Relaxed structures from a DFT study of the recoil ejection of SiHF2 from the surface of Si(111), with one H on each top Si atom, then modified (added HF: 1.7 per nm²)

They can include metastable forms, forms that only their symmetry keeps from distorting, and reference structures, such as a clean host or a free molecule. Many lattices were held, and may come from another functional. Learned potentials proposed many of the starting structures, and made any amorphous part.

A slab (2 F, 20 H and 54 Si atoms), relaxed in r2SCAN with the first 27 atoms held:
76
Lattice="11.531 0 0 -5.7655 9.9861 0 0 0 25.5" pbc="T T F"
H 1.922 1.11 2
H 5.765 1.11 2
H 9.609 1.11 2
H 0 4.438 2
H 3.844 4.438 2
H 7.687 4.438 2
H -1.922 7.767 2
H 1.922 7.767 2
H 5.766 7.767 2
Si 1.922 1.11 3.496
Si 5.765 1.11 3.496
Si 9.609 1.11 3.496
Si 0 4.438 3.496
Si 3.844 4.438 3.496
Si 7.687 4.438 3.496
Si -1.922 7.767 3.496
Si 1.922 7.767 3.496
Si 5.766 7.767 3.496
Si 0 0 4.28
Si 3.844 0 4.28
Si 7.687 0 4.28
Si -1.922 3.329 4.28
Si 1.922 3.329 4.28
Si 5.766 3.329 4.28
Si -3.844 6.657 4.28
Si 0 6.657 4.28
Si 3.844 6.657 4.28
Si 0 0 6.63
Si 3.843 0 6.63
Si 7.687 0.001 6.625
Si -1.923 3.329 6.633
Si 1.922 3.329 6.63
Si 5.766 3.329 6.633
Si -3.844 6.658 6.634
Si -0.002 6.658 6.625
Si 3.845 6.658 6.625
Si -0.001 2.22 7.416
Si 3.845 2.22 7.416
Si 7.688 2.217 7.421
Si -1.92 5.549 7.421
Si 1.922 5.549 7.41
Si 5.765 5.549 7.422
Si -3.843 8.875 7.421
Si 0.001 8.877 7.413
Si 3.843 8.877 7.413
Si 7.687 2.089 9.765
Si -0.01 2.224 9.767
Si 3.852 2.224 9.767
Si -1.81 5.615 9.767
Si 1.922 5.552 9.758
Si 5.654 5.616 9.768
Si -3.844 8.866 9.774
Si 0.001 8.877 9.763
Si 3.843 8.877 9.763
H 7.686 3.432 10.363
H 6.814 4.942 10.369
H 8.561 4.941 10.368
Si 1.922 1.112 10.508
Si 5.749 1.077 10.546
Si 9.626 1.077 10.546
Si 0.039 4.441 10.539
Si 3.806 4.441 10.538
Si -1.901 7.8 10.55
Si 1.922 7.769 10.531
Si 5.744 7.8 10.549
H 5.754 1.075 12.037
H 9.62 1.075 12.037
H 0.046 4.446 12.033
H 3.798 4.446 12.032
H -1.892 7.793 12.041
H 1.923 7.766 12.025
H 5.736 7.794 12.041
Si 1.92 1.131 12.838
F 0.637 0.345 13.382
F 3.196 0.334 13.383
H 1.926 2.459 13.487
